Relaxed point defects in Mg2ScSbN4 (P2/c)

Each is one defect in a periodic cell, named by the atoms that it adds and removes. Nearby atoms may have rearranged, and its site needn't be the most stable one. Unless it was free, the lattice is the bulk crystal's, which may come from another functional.

Sc in place of one Sb atom (Mg24N48Sb11Sc13, charge -1, atomic moments summing to 0.7 μB), loosely relaxed in r2SCAN+rVV10:
96
Lattice="9.0433 0 5.145 7.2462 -6.2742 -5.0863 7.2462 6.2742 -5.0863" pbc="T T T"
Sc 14.035 0.805 -8.896
N 12.232 -2.314 -7.577
N 14.88 -0.797 -7.553
N 12.26 0.731 -7.587
Mg 10.416 -2.388 -6.356
Sb 13.128 -0.802 -6.364
Mg 10.432 0.806 -6.355
Mg 15.829 0.809 -6.356
Sc 13.14 2.357 -6.369
Mg 10.417 3.886 -6.353
Sb 18.559 -0.819 -6.32
N 8.571 -5.548 -5.126
N 8.599 -2.307 -5.136
N 14.009 -2.318 -5.099
N 11.406 -0.728 -5.076
N 16.839 -0.716 -5.075
N 8.519 0.714 -5.062
N 8.6 3.957 -5.132
N 11.332 -3.965 -5.023
N 13.946 0.718 -5.031
N 19.384 0.718 -5.023
N 11.323 2.313 -5.007
N 16.766 2.304 -5.008
Mg 9.475 -3.911 -3.812
Mg 14.937 -3.887 -3.78
Sc 6.801 -2.4 -3.808
Sc 12.222 -2.374 -3.799
Sc 17.656 -2.384 -3.765
Mg 9.507 -0.814 -3.801
Mg 14.934 -0.811 -3.786
Mg 20.398 -0.798 -3.766
Sb 6.793 0.814 -3.81
Sb 12.216 0.817 -3.793
Sb 17.659 0.812 -3.777
Mg 9.502 2.389 -3.8
Mg 14.939 2.388 -3.788
Sc 6.791 3.925 -3.817
Sc 12.227 3.892 -3.803
Mg 9.478 5.476 -3.796
N 13.11 -3.972 -2.558
N 5.066 0.718 -2.563
N 7.682 2.295 -2.579
N 13.114 2.306 -2.559
N 10.495 -5.554 -2.545
N 7.677 -3.911 -2.544
N 4.989 -2.303 -2.487
N 10.427 -2.304 -2.464
N 15.858 -2.294 -2.468
N 7.608 -0.706 -2.507
N 13.036 -0.714 -2.486
N 18.462 -0.724 -2.466
N 10.497 0.722 -2.542
N 15.935 0.719 -2.529
N 18.544 2.305 -2.544
N 10.424 3.969 -2.468
N 15.869 3.956 -2.467
N 13.03 5.558 -2.486
Mg 8.587 -2.388 -1.256
Sb 5.887 -0.815 -1.264
Mg 3.153 0.808 -1.27
Sc 5.884 2.38 -1.265
Mg 8.582 3.891 -1.252
Mg 14.047 -5.467 -1.211
Sc 11.315 -3.894 -1.239
Sc 16.737 -3.916 -1.199
Mg 14.043 -2.384 -1.229
Sb 11.314 -0.81 -1.241
Sb 16.745 -0.819 -1.215
Mg 8.598 0.812 -1.247
Mg 14.032 0.812 -1.234
Sc 11.315 2.378 -1.237
Sc 16.743 2.378 -1.212
Mg 14.05 3.894 -1.219
N 6.771 -2.292 -0.01
N 12.208 -2.307 -0.012
N 4.166 -0.72 -0.01
N 9.593 -0.715 0.008
N 15.023 -0.709 0.029
N 6.697 0.717 0.046
N 12.203 3.964 -0.011
N 14.995 5.476 -0.009
N 14.955 -3.91 0.062
N 12.135 0.716 0.06
N 9.517 2.304 0.081
N 14.949 2.29 0.101
Mg 13.155 -3.912 1.332
Sc 10.409 -2.374 1.316
Mg 7.695 -0.812 1.308
Mg 13.125 -0.814 1.323
Sb 4.974 0.816 1.293
Sb 10.416 0.812 1.312
Mg 13.128 2.388 1.321
N 8.684 0.72 2.548
N 11.308 2.31 2.526
N 11.222 -0.73 2.601
Sb 9.495 -0.804 3.887

Sb in place of one Sc atom (Mg24N48Sb13Sc11, charge +2), loosely relaxed in r2SCAN+rVV10:
96
Lattice="9.0433 0 5.145 7.2462 -6.2742 -5.0863 7.2462 6.2742 -5.0863" pbc="T T T"
Sb 14.038 0.769 -8.894
N 12.323 0.726 -7.652
N 12.247 -2.308 -7.58
N 14.858 -0.704 -7.585
Mg 10.434 -2.389 -6.363
Mg 10.414 0.81 -6.358
Sb 13.129 -0.819 -6.343
Sb 18.557 -0.815 -6.325
Mg 15.858 0.799 -6.316
Sc 13.114 2.355 -6.311
Mg 10.393 3.885 -6.344
N 8.503 -5.552 -5.056
N 8.526 -2.294 -5.07
N 14.02 -2.307 -5.113
N 11.403 -0.715 -5.094
N 16.839 -0.711 -5.067
N 8.498 0.705 -5.057
N 13.943 0.723 -5.051
N 8.581 3.964 -5.128
N 11.331 -3.964 -5.025
N 19.378 0.723 -5.018
N 11.335 2.315 -5.041
N 16.752 2.306 -5.005
Mg 9.536 -3.907 -3.797
Mg 14.937 -3.883 -3.786
Sb 6.791 -2.379 -3.812
Sc 12.223 -2.375 -3.788
Sc 17.656 -2.373 -3.779
Mg 9.537 -0.794 -3.804
Mg 14.935 -0.81 -3.783
Mg 20.361 -0.813 -3.762
Sb 6.791 0.843 -3.811
Sb 12.222 0.814 -3.78
Sb 17.65 0.82 -3.774
Mg 9.512 2.389 -3.799
Mg 14.934 2.391 -3.776
Sc 6.792 3.895 -3.812
Sc 12.216 3.902 -3.785
Mg 9.509 5.461 -3.799
N 13.118 -3.969 -2.558
N 7.666 -3.911 -2.644
N 5.056 -2.291 -2.552
N 7.57 -0.803 -2.561
N 5.083 0.708 -2.565
N 7.688 2.287 -2.576
N 13.109 2.31 -2.565
N 10.495 -5.548 -2.545
N 10.419 -2.305 -2.473
N 13.042 -0.718 -2.477
N 18.471 -0.728 -2.45
N 10.494 0.719 -2.544
N 15.919 0.715 -2.512
N 18.539 2.308 -2.536
N 10.421 3.968 -2.47
N 13.03 5.561 -2.493
N 15.858 -2.306 -2.433
N 15.849 3.97 -2.45
Sc 16.757 -3.918 -1.25
Mg 14.004 -2.384 -1.264
Mg 3.165 0.81 -1.264
Sc 5.883 2.381 -1.251
Mg 14.013 -5.475 -1.246
Sc 11.312 -3.889 -1.237
Mg 8.62 -2.385 -1.211
Sb 5.871 -0.792 -1.223
Sb 11.311 -0.816 -1.237
Sb 16.748 -0.795 -1.247
Mg 8.618 0.826 -1.234
Mg 14.005 0.826 -1.243
Sc 11.311 2.379 -1.237
Sc 16.74 2.382 -1.223
Mg 8.603 3.89 -1.242
Mg 14.022 3.892 -1.232
N 6.765 -2.309 -0.044
N 12.204 -2.307 -0.004
N 4.149 -0.724 -0.024
N 9.581 -0.716 0.003
N 6.71 0.713 0.038
N 12.203 3.967 -0.007
N 15.011 5.575 0.026
N 15.048 -0.801 0.089
N 12.131 0.717 0.067
N 9.517 2.311 0.09
N 14.936 2.29 0.1
N 14.96 -3.915 0.169
Mg 13.088 -3.909 1.322
Sc 10.403 -2.375 1.31
Mg 7.689 -0.81 1.309
Mg 13.085 -0.794 1.329
Sb 4.977 0.819 1.297
Sb 10.406 0.813 1.304
Mg 13.112 2.388 1.322
N 11.219 -0.719 2.62
N 8.682 0.727 2.573
N 11.291 2.313 2.566
Sb 9.494 -0.82 3.867

Sc in place of one Mg atom (Mg51N104Sb26Sc27, charge +1), relaxed in r2SCAN+rVV10:
208
Lattice="-12.676 0 5.0667 -5.4298 12.5484 -0.0196 -7.2269 -6.2742 -10.2509" pbc="T T T"
Sb -7.707 -5.465 -8.975
Mg -10.406 -3.891 -8.986
Sc -7.728 -2.361 -8.972
Mg -10.408 -0.804 -8.981
Sb -13.111 0.82 -8.997
Mg -10.397 2.384 -8.984
Sc -13.113 3.894 -8.993
N -12.22 -3.965 -7.762
N -12.219 2.311 -7.763
N -6.797 -3.96 -7.737
N -14.905 -2.304 -7.675
N -9.482 -2.306 -7.652
N -12.296 -0.715 -7.69
N -14.832 0.719 -7.748
N -9.403 0.719 -7.727
N -14.91 3.969 -7.674
N -9.481 3.977 -7.653
N -17.728 5.559 -7.71
N -12.303 5.569 -7.692
N -14.838 6.993 -7.743
Mg -16.72 -5.47 -6.479
Sc -14.004 -3.894 -6.454
Mg -16.723 -2.37 -6.479
Mg -16.73 0.814 -6.453
Sc -19.449 2.381 -6.462
Mg -16.733 3.889 -6.451
Sb -19.446 5.455 -6.464
Mg -16.734 7.083 -6.45
Sc -8.605 -3.894 -6.408
Mg -11.304 -2.38 -6.431
Mg -5.886 -2.369 -6.383
Sb -14.017 -0.811 -6.446
Sb -8.59 -0.81 -6.417
Mg -11.304 0.814 -6.431
Sc -14.018 2.381 -6.441
Sc -8.59 2.38 -6.419
Mg -11.305 3.888 -6.428
Sb -14.022 5.455 -6.437
Sb -8.589 5.452 -6.415
Mg -11.319 7.078 -6.403
N -18.546 -2.334 -5.205
N -13.126 -2.307 -5.21
N -7.703 -2.304 -5.186
N -21.166 -0.72 -5.214
N -15.736 -0.716 -5.192
N -10.311 -0.715 -5.174
N -4.88 -0.723 -5.163
N -18.637 0.707 -5.154
N -23.986 3.977 -5.249
N -18.558 3.967 -5.226
N -13.127 3.968 -5.208
N -7.698 3.967 -5.188
N -21.166 5.568 -5.21
N -15.74 5.559 -5.19
N -10.31 5.561 -5.176
N -18.63 6.991 -5.158
N -18.629 -5.534 -5.144
N -15.811 -3.96 -5.124
N -10.388 -3.965 -5.1
N -13.205 0.716 -5.135
N -7.776 0.719 -5.115
N -21.248 2.308 -5.139
N -15.819 2.308 -5.12
N -10.388 2.309 -5.101
N -13.207 6.992 -5.136
N -10.387 8.584 -5.1
Sc -17.643 -3.871 -3.898
Mg -12.202 -3.892 -3.876
Sc -14.88 -2.362 -3.89
Sc -9.497 -2.376 -3.863
Mg -17.641 -0.788 -3.898
Mg -12.201 -0.805 -3.881
Mg -6.787 -0.808 -3.852
Sb -20.358 0.821 -3.903
Sb -14.926 0.821 -3.891
Sb -9.498 0.82 -3.867
Mg -17.641 2.392 -3.897
Mg -12.211 2.386 -3.877
Mg -6.783 2.386 -3.857
Sc -20.356 3.894 -3.909
Sc -14.926 3.896 -3.887
Sc -9.498 3.896 -3.866
Mg -23.073 5.454 -3.917
Mg -17.634 5.461 -3.899
Mg -12.216 5.462 -3.872
Mg -6.783 5.462 -3.857
Sb -20.332 7.083 -3.906
Sb -14.926 7.091 -3.883
Sb -9.5 7.092 -3.864
Mg -12.214 8.66 -3.872
Sc -4.071 -2.379 -3.843
N -19.465 2.309 -2.676
N -14.037 2.305 -2.656
N -22.085 7.014 -2.671
N -19.462 8.58 -2.678
N -14.037 8.582 -2.654
N -16.738 -2.334 -2.59
N -19.547 -0.716 -2.602
N -14.118 -0.723 -2.581
N -8.684 -0.715 -2.564
N -16.647 0.706 -2.64
N -11.22 0.718 -2.62
N -5.788 0.716 -2.604
N -8.607 2.309 -2.635
N -16.726 3.966 -2.566
N -19.549 5.56 -2.598
N -14.114 5.557 -2.581
N -8.685 5.559 -2.563
N -16.649 6.991 -2.638
N -11.22 6.992 -2.62
N -5.789 6.993 -2.603
N -8.606 8.582 -2.637
N -11.297 -2.306 -2.548
N -5.867 -2.307 -2.529
N -3.255 -0.717 -2.547
N -11.297 3.969 -2.547
N -5.867 3.968 -2.528
Mg -13.111 -2.383 -1.32
Sb -15.832 -0.81 -1.331
Sb -10.405 -0.816 -1.317
Sb -4.976 -0.817 -1.297
Mg -18.553 0.813 -1.342
Mg -13.12 0.812 -1.325
Mg -7.692 0.812 -1.307
Mg -2.269 0.81 -1.288
Sc -15.835 2.381 -1.335
Sc -10.405 2.38 -1.317
Sc -4.978 2.379 -1.298
Mg -18.549 3.888 -1.342
Mg -13.12 3.891 -1.325
Mg -7.691 3.89 -1.307
Sb -15.834 5.458 -1.333
Sb -10.406 5.458 -1.314
Sb -4.977 5.458 -1.298
Mg -18.542 7.083 -1.342
Mg -13.121 7.086 -1.322
Mg -7.69 7.085 -1.306
Sc -21.242 8.647 -1.33
Sc -15.833 8.653 -1.333
Sc -10.407 8.652 -1.313
Mg -13.121 10.165 -1.324
Mg -7.692 10.162 -1.307
N -14.947 -2.307 -0.111
N -12.127 -0.715 -0.068
N -14.943 3.966 -0.101
N -9.514 3.967 -0.082
N -4.085 3.968 -0.064
N -17.556 5.558 -0.087
N -12.126 5.559 -0.064
N -20.455 6.99 -0.054
N -14.945 10.242 -0.102
N -9.514 10.242 -0.084
N -6.692 11.835 -0.054
N -6.697 -0.716 -0.049
N -15.023 0.716 -0.028
N -9.592 0.717 -0.01
N -4.162 0.716 0.008
N -17.634 2.306 -0.015
N -12.207 2.309 0.006
N -6.774 2.308 0.023
N -1.35 2.307 0.047
N -6.696 5.56 -0.049
N -15.022 6.991 -0.029
N -9.592 6.99 -0.008
N -4.162 6.993 0.008
N -17.635 8.584 -0.015
N -12.205 8.583 0.006
N -6.774 8.585 0.023
Mg -14.028 -0.81 1.227
Mg -8.595 -0.812 1.242
Sb -16.744 0.819 1.22
Sb -11.312 0.82 1.233
Mg -14.034 2.386 1.219
Mg -8.597 2.386 1.24
Sc -16.745 3.897 1.218
Sc -11.311 3.897 1.231
Mg -14.029 5.466 1.227
Mg -8.594 5.466 1.241
Sb -16.743 7.092 1.218
Sb -11.314 7.093 1.236
Mg -19.453 8.658 1.217
Mg -14.029 8.659 1.227
Mg -8.599 8.66 1.246
Sc -16.742 10.17 1.217
Sc -11.314 10.169 1.236
Mg -8.606 11.736 1.249
Sb -5.885 0.817 1.254
Sc -5.884 3.898 1.252
N -10.502 -0.713 2.544
N -13.033 0.717 2.489
N -7.605 0.718 2.506
N -15.851 2.309 2.45
N -10.424 2.31 2.469
N -15.931 5.557 2.524
N -13.033 6.991 2.486
N -15.853 8.583 2.451
N -10.423 8.58 2.47
N -18.544 10.242 2.536
N -13.111 3.969 2.567
N -10.501 5.551 2.552
N -13.114 10.242 2.559
Sc -12.246 2.374 3.766
Mg -14.946 3.892 3.775
Sb -12.225 5.465 3.787
Mg -14.938 7.087 3.779
Sc -17.652 8.652 3.77
Mg -14.937 10.162 3.777
Sb -17.653 11.727 3.764

Mg in place of one Sc atom (Mg53N104Sb26Sc25, charge -1), relaxed in r2SCAN+rVV10:
208
Lattice="-12.676 0 5.0667 -5.4298 12.5484 -0.0196 -7.2269 -6.2742 -10.2509" pbc="T T T"
Sb -7.681 -5.418 -8.974
Mg -10.368 -3.862 -8.981
Mg -7.681 -2.36 -8.974
Mg -10.368 -0.823 -8.985
Sb -13.109 0.82 -8.992
Mg -10.393 2.382 -8.983
Sc -13.11 3.908 -8.994
N -12.22 -3.964 -7.764
N -12.221 2.311 -7.761
N -6.783 -3.978 -7.739
N -14.911 -2.304 -7.673
N -12.303 -0.713 -7.687
N -14.834 0.722 -7.747
N -9.41 0.727 -7.728
N -14.911 3.97 -7.673
N -9.48 3.97 -7.654
N -17.728 5.559 -7.708
N -12.298 5.558 -7.691
N -14.839 6.993 -7.742
N -9.502 -2.299 -7.643
Sc -8.574 -3.868 -6.467
Mg -5.896 -2.385 -6.454
Sc -19.451 2.374 -6.455
Mg -16.733 3.893 -6.451
Sb -19.448 5.459 -6.46
Mg -16.725 7.091 -6.455
Mg -16.743 -5.457 -6.446
Sc -14.019 -3.893 -6.441
Mg -16.739 -2.383 -6.449
Mg -11.299 -2.383 -6.433
Sb -14.019 -0.813 -6.441
Sb -8.591 -0.83 -6.448
Mg -16.739 0.812 -6.447
Mg -11.299 0.812 -6.435
Sc -14.018 2.384 -6.443
Sc -8.588 2.374 -6.427
Mg -11.305 3.895 -6.435
Sb -14.017 5.468 -6.446
Sb -8.587 5.458 -6.424
Mg -11.309 7.092 -6.439
N -18.63 -5.556 -5.159
N -18.536 -2.299 -5.239
N -13.127 -2.305 -5.209
N -7.694 -2.307 -5.192
N -21.165 -0.711 -5.209
N -15.735 -0.712 -5.194
N -10.308 -0.713 -5.172
N -4.88 -0.711 -5.153
N -18.628 0.726 -5.153
N -23.988 3.969 -5.248
N -18.557 3.969 -5.228
N -13.128 3.97 -5.209
N -7.697 3.969 -5.189
N -21.168 5.56 -5.213
N -15.74 5.557 -5.194
N -10.308 5.561 -5.174
N -18.636 6.993 -5.155
N -15.817 -3.964 -5.118
N -10.389 -3.966 -5.098
N -13.205 0.721 -5.134
N -7.778 0.717 -5.119
N -21.246 2.31 -5.14
N -15.817 2.311 -5.12
N -10.389 2.312 -5.102
N -13.208 6.992 -5.133
N -10.386 8.582 -5.101
Mg -17.671 -3.862 -3.9
Mg -12.211 -3.887 -3.88
Sc -14.931 -2.377 -3.89
Sc -9.493 -2.38 -3.882
Sc -4.073 -2.377 -3.854
Mg -17.67 -0.823 -3.896
Mg -12.209 -0.809 -3.881
Mg -6.783 -0.81 -3.868
Sb -20.357 0.794 -3.907
Sb -14.93 0.817 -3.888
Sb -9.496 0.814 -3.875
Mg -17.646 2.38 -3.9
Mg -12.212 2.387 -3.88
Mg -6.783 2.385 -3.861
Sc -20.357 3.889 -3.908
Sc -14.927 3.899 -3.89
Sc -9.497 3.895 -3.871
Mg -23.076 5.471 -3.916
Mg -17.641 5.465 -3.899
Mg -12.212 5.467 -3.88
Mg -6.781 5.465 -3.859
Sb -20.36 7.094 -3.908
Sb -14.926 7.097 -3.894
Sb -9.498 7.093 -3.87
Mg -12.217 8.661 -3.891
N -19.468 2.309 -2.676
N -14.036 2.309 -2.655
N -22.074 6.991 -2.658
N -19.465 8.585 -2.675
N -14.035 8.585 -2.655
N -16.727 -2.304 -2.567
N -19.549 -0.713 -2.606
N -14.114 -0.715 -2.582
N -8.685 -0.716 -2.563
N -16.649 0.718 -2.64
N -11.218 0.72 -2.622
N -5.792 0.719 -2.603
N -8.607 2.309 -2.637
N -16.726 3.968 -2.567
N -19.54 5.559 -2.603
N -14.114 5.559 -2.582
N -8.684 5.559 -2.563
N -16.648 6.993 -2.64
N -11.218 6.993 -2.62
N -5.79 6.994 -2.601
N -8.607 8.584 -2.636
N -11.296 -2.304 -2.548
N -5.867 -2.305 -2.53
N -3.256 -0.715 -2.543
N -11.296 3.969 -2.548
N -5.866 3.97 -2.527
Sc -21.27 8.654 -1.357
Mg -13.121 -2.382 -1.326
Sb -15.839 -0.814 -1.336
Sb -10.406 -0.812 -1.317
Sb -4.977 -0.815 -1.297
Mg -18.557 0.807 -1.349
Mg -13.121 0.813 -1.324
Mg -7.691 0.813 -1.308
Mg -2.256 0.818 -1.278
Sc -15.836 2.381 -1.334
Sc -10.407 2.38 -1.314
Sc -4.971 2.381 -1.295
Mg -18.55 3.888 -1.347
Mg -13.12 3.892 -1.322
Mg -7.69 3.891 -1.304
Sb -15.834 5.46 -1.337
Sb -10.406 5.459 -1.314
Sb -4.973 5.46 -1.294
Mg -18.55 7.087 -1.346
Mg -13.121 7.087 -1.326
Mg -7.691 7.088 -1.305
Sc -15.834 8.656 -1.338
Sc -10.407 8.655 -1.316
Mg -13.122 10.166 -1.328
Mg -7.69 10.17 -1.304
N -14.945 -2.305 -0.103
N -12.126 -0.714 -0.068
N -14.945 3.969 -0.101
N -9.515 3.969 -0.083
N -4.085 3.97 -0.063
N -17.555 5.56 -0.087
N -12.128 5.559 -0.068
N -14.945 10.242 -0.103
N -9.516 10.243 -0.083
N -6.699 -0.715 -0.049
N -15.022 0.718 -0.03
N -9.593 0.719 -0.01
N -4.168 0.715 0.007
N -17.634 2.311 -0.015
N -12.206 2.311 0.005
N -6.775 2.311 0.024
N -1.352 2.297 0.042
N -6.697 5.56 -0.049
N -20.451 6.993 -0.049
N -15.023 6.993 -0.029
N -9.594 6.994 -0.01
N -4.164 6.992 0.009
N -17.634 8.584 -0.015
N -12.205 8.583 0.005
N -6.775 8.584 0.025
N -6.696 11.832 -0.047
Mg -14.029 -0.807 1.229
Mg -8.6 -0.808 1.249
Sb -16.744 0.82 1.218
Sb -11.314 0.824 1.245
Mg -14.025 2.388 1.241
Mg -8.599 2.388 1.249
Sc -16.738 3.897 1.224
Mg -14.028 5.464 1.237
Sb -16.743 7.094 1.22
Sb -11.316 7.089 1.244
Mg -19.459 8.663 1.209
Mg -14.028 8.659 1.231
Mg -8.599 8.663 1.249
Sc -16.744 10.175 1.22
Sc -11.314 10.17 1.239
Mg -8.594 11.746 1.246
Sb -5.881 0.821 1.257
Sc -11.318 3.894 1.25
Sc -5.88 3.899 1.259
Mg -8.602 5.466 1.25
N -10.5 -0.717 2.543
N -13.033 0.719 2.483
N -7.604 0.719 2.504
N -15.855 2.307 2.451
N -10.422 2.308 2.467
N -15.932 5.561 2.522
N -10.503 5.561 2.541
N -13.034 6.992 2.488
N -15.853 8.584 2.451
N -10.422 8.585 2.47
N -18.543 10.244 2.538
N -13.118 3.968 2.562
N -13.113 10.243 2.558
Sc -12.238 2.406 3.836
Mg -14.915 3.889 3.824
Sb -12.22 5.445 3.817
Mg -14.931 7.082 3.785
Sc -17.652 8.658 3.773
Mg -14.936 10.166 3.784
Sb -17.653 11.743 3.774
